Relaxed surfaces of Rb4Ir4Pt4As4SiGe3 (C2)

Miller indices refer to the conventional cell with roughly a = 5.7 Å, b = 14.4 Å, c = 11.4 Å, beta = 90.1°. A slab's termination, or an adsorbate's site, needn't be the most stable one. Unless it was free, the lattice is the bulk crystal's, which may come from another functional.

A (010) slab with C added as an adsorbate (16 As, 1 C, 12 Ge, 16 Ir, 16 Pt, 16 Rb and 4 Si atoms), relaxed in r2SCAN with the first 44 atoms held:
81
Lattice="-11.3667 0 0 5.6436 -11.3621 0 0 0 30.2581" pbc="T T F"
Rb -5.72 -8.574 6.983
Rb -0.036 -8.574 6.983
Rb -5.687 -2.789 6.983
Rb -0.004 -2.789 6.983
Ge -2.878 -8.506 8.831
Ge 2.806 -8.506 8.831
Ge -5.703 -5.681 8.83
Ge -0.02 -5.681 8.83
Ge -8.529 -2.856 8.831
Ge -2.846 -2.856 8.831
Si -5.683 0 8.995
Si 0 0 8.995
Ir -4.304 -9.948 10.304
Pt -1.459 -9.945 10.279
Ir 1.379 -9.948 10.304
Pt 4.225 -9.945 10.279
Ir -7.131 -7.102 10.317
Pt -4.293 -7.102 10.304
Ir -1.447 -7.102 10.317
Pt 1.39 -7.102 10.304
Pt -7.113 -4.26 10.304
Ir -4.276 -4.26 10.317
Pt -1.43 -4.26 10.304
Ir 1.408 -4.26 10.317
Pt -9.948 -1.417 10.279
Ir -7.102 -1.414 10.304
Pt -4.264 -1.417 10.279
Ir -1.419 -1.414 10.304
As -5.719 -8.523 11.726
As -0.036 -8.523 11.726
As -2.862 -5.681 11.724
As 2.822 -5.681 11.724
As -5.687 -2.839 11.726
As -0.004 -2.839 11.726
As -8.525 0 11.728
As -2.842 0 11.728
Rb -5.703 -5.681 13.848
Rb -0.02 -5.681 13.848
Rb -2.877 -8.546 13.87
Rb 2.806 -8.546 13.87
Rb -8.529 -2.817 13.87
Rb -2.846 -2.817 13.87
Rb -5.683 0 13.888
Rb 0 0 13.888
Ge -5.712 -8.517 16.007
Ge -0.057 -8.502 16.03
Ge -8.537 -5.672 15.981
Ge -5.654 -2.858 15.991
Ge -0.073 -2.886 16.036
Ge -2.818 -5.641 16.067
Si -8.531 -0.003 16.147
Si -2.831 -0.012 16.191
Pt -4.3 -9.951 17.436
Pt 1.376 -9.938 17.435
Pt -7.16 -7.115 17.433
Ir -7.113 -4.26 17.444
Pt 1.405 -4.282 17.445
Ir -9.95 -1.429 17.441
Pt -7.099 -1.419 17.407
Ir -1.468 -9.953 17.458
Ir 4.219 -9.949 17.479
Ir -4.271 -7.102 17.489
Ir 1.339 -7.039 17.523
Pt -4.268 -4.258 17.513
Ir -4.267 -1.416 17.474
Pt -1.436 -1.437 17.5
Pt -1.419 -7.085 17.554
Ir -1.35 -4.34 17.673
C 0.057 -5.75 18.405
As -8.525 -2.84 18.846
As -2.875 -8.538 18.896
As 2.772 -8.512 18.88
As -5.743 -5.703 18.865
As -2.869 -2.851 18.946
As -11.354 -0.005 18.892
As -5.693 -0.002 18.897
As -0.233 -4.856 20.083
Rb 2.81 -5.702 20.702
Rb -8.537 -0.042 20.686
Rb -2.831 -0.006 20.697
Rb -3.194 -5.811 20.897

A (010) slab with C added as an adsorbate (16 As, 1 C, 12 Ge, 16 Ir, 16 Pt, 16 Rb and 4 Si atoms), relaxed in r2SCAN with the first 44 atoms held:
81
Lattice="-11.3667 0 0 5.6436 -11.3621 0 0 0 30.2581" pbc="T T F"
Rb -5.72 -8.574 6.983
Rb -0.036 -8.574 6.983
Rb -5.687 -2.789 6.983
Rb -0.004 -2.789 6.983
Ge -2.878 -8.506 8.831
Ge 2.806 -8.506 8.831
Ge -5.703 -5.681 8.83
Ge -0.02 -5.681 8.83
Ge -8.529 -2.856 8.831
Ge -2.846 -2.856 8.831
Si -5.683 0 8.995
Si 0 0 8.995
Ir -4.304 -9.948 10.304
Pt -1.459 -9.945 10.279
Ir 1.379 -9.948 10.304
Pt 4.225 -9.945 10.279
Ir -7.131 -7.102 10.317
Pt -4.293 -7.102 10.304
Ir -1.447 -7.102 10.317
Pt 1.39 -7.102 10.304
Pt -7.113 -4.26 10.304
Ir -4.276 -4.26 10.317
Pt -1.43 -4.26 10.304
Ir 1.408 -4.26 10.317
Pt -9.948 -1.417 10.279
Ir -7.102 -1.414 10.304
Pt -4.264 -1.417 10.279
Ir -1.419 -1.414 10.304
As -5.719 -8.523 11.726
As -0.036 -8.523 11.726
As -2.862 -5.681 11.724
As 2.822 -5.681 11.724
As -5.687 -2.839 11.726
As -0.004 -2.839 11.726
As -8.525 0 11.728
As -2.842 0 11.728
Rb -5.703 -5.681 13.848
Rb -0.02 -5.681 13.848
Rb -2.877 -8.546 13.87
Rb 2.806 -8.546 13.87
Rb -8.529 -2.817 13.87
Rb -2.846 -2.817 13.87
Rb -5.683 0 13.888
Rb 0 0 13.888
Ge -5.791 -8.527 16.022
Ge -0.002 -8.505 15.996
Ge -8.536 -5.692 16.035
Ge -2.862 -5.679 15.997
Ge -5.678 -2.864 16.006
Ge -0.023 -2.852 16.023
Si -2.866 -11.358 16.12
Si 2.843 -11.317 16.223
Pt -4.299 -9.961 17.391
Ir -1.461 -9.948 17.429
Pt -1.441 -7.102 17.442
Pt -7.127 -1.426 17.405
Pt 1.387 -9.942 17.492
Pt -7.144 -7.12 17.525
Ir -4.297 -7.115 17.45
Ir 1.389 -7.1 17.495
Ir -7.116 -4.26 17.495
Pt -4.273 -4.264 17.464
Ir -1.438 -4.261 17.478
Pt 1.403 -4.247 17.464
Ir -4.241 -1.407 17.475
Pt -1.393 -1.402 17.51
Ir -9.993 -1.349 17.494
Ir 4.314 -10.026 17.635
C -11.282 -0.05 18.382
As -2.88 -8.521 18.842
As 2.791 -8.538 18.936
As -5.688 -5.687 18.894
As -0.027 -5.679 18.902
As -8.554 -2.826 18.874
As -2.85 -2.848 18.897
As -5.729 -0.02 18.872
As -5.976 -10.677 20.112
Rb -8.529 -5.686 20.703
Rb -2.874 -5.718 20.692
Rb -8.534 -0.014 20.701
Rb -3.233 -0.126 20.932

A (010) slab (16 As, 12 Ge, 16 Ir, 16 Pt, 16 Rb and 4 Si atoms), relaxed in r2SCAN with the first 44 atoms held:
80
Lattice="-11.3667 0 0 5.6436 -11.3621 0 0 0 30.2581" pbc="T T F"
Rb -5.72 -8.574 6.983
Rb -0.036 -8.574 6.983
Rb -5.687 -2.789 6.983
Rb -0.004 -2.789 6.983
Ge -2.878 -8.506 8.831
Ge 2.806 -8.506 8.831
Ge -5.703 -5.681 8.83
Ge -0.02 -5.681 8.83
Ge -8.529 -2.856 8.831
Ge -2.846 -2.856 8.831
Si -5.683 0 8.995
Si 0 0 8.995
Ir -4.304 -9.948 10.304
Pt -1.459 -9.945 10.279
Ir 1.379 -9.948 10.304
Pt 4.225 -9.945 10.279
Ir -7.131 -7.102 10.317
Pt -4.293 -7.102 10.304
Ir -1.447 -7.102 10.317
Pt 1.39 -7.102 10.304
Pt -7.113 -4.26 10.304
Ir -4.276 -4.26 10.317
Pt -1.43 -4.26 10.304
Ir 1.408 -4.26 10.317
Pt -9.948 -1.417 10.279
Ir -7.102 -1.414 10.304
Pt -4.264 -1.417 10.279
Ir -1.419 -1.414 10.304
As -5.719 -8.523 11.726
As -0.036 -8.523 11.726
As -2.862 -5.681 11.724
As 2.822 -5.681 11.724
As -5.687 -2.839 11.726
As -0.004 -2.839 11.726
As -8.525 0 11.728
As -2.842 0 11.728
Rb -5.703 -5.681 13.848
Rb -0.02 -5.681 13.848
Rb -2.877 -8.546 13.87
Rb 2.806 -8.546 13.87
Rb -8.529 -2.817 13.87
Rb -2.846 -2.817 13.87
Rb -5.683 0 13.888
Rb 0 0 13.888
Ge -5.721 -8.505 16.017
Ge -0.039 -8.503 16.028
Ge -2.858 -5.68 16.031
Ge 2.815 -5.678 16.027
Ge -5.685 -2.853 16.021
Ge -0.005 -2.854 16.027
Si -2.882 -11.361 16.181
Si 2.799 -11.36 16.182
Pt -4.301 -9.94 17.452
Ir -1.465 -9.946 17.484
Pt 1.382 -9.941 17.459
Ir 4.217 -9.945 17.478
Pt -7.136 -7.101 17.476
Ir -4.292 -7.099 17.493
Pt -1.451 -7.101 17.492
Ir 1.39 -7.098 17.501
Ir -7.119 -4.257 17.492
Pt -4.274 -4.257 17.483
Ir -1.434 -4.259 17.502
Pt 1.407 -4.259 17.488
Ir -9.943 -1.413 17.483
Pt -7.108 -1.418 17.454
Ir -4.261 -1.412 17.481
Pt -1.425 -1.417 17.458
As -5.724 -11.357 18.904
As -2.882 -8.519 18.91
As 2.807 -8.515 18.908
As -5.708 -5.68 18.904
As -0.023 -5.678 18.919
As -8.529 -2.841 18.909
As -2.848 -2.84 18.912
As -5.686 -0.001 18.906
Rb -2.884 -11.361 20.737
Rb 2.805 -11.354 20.742
Rb 2.82 -5.677 20.748
Rb -2.88 -5.682 20.751
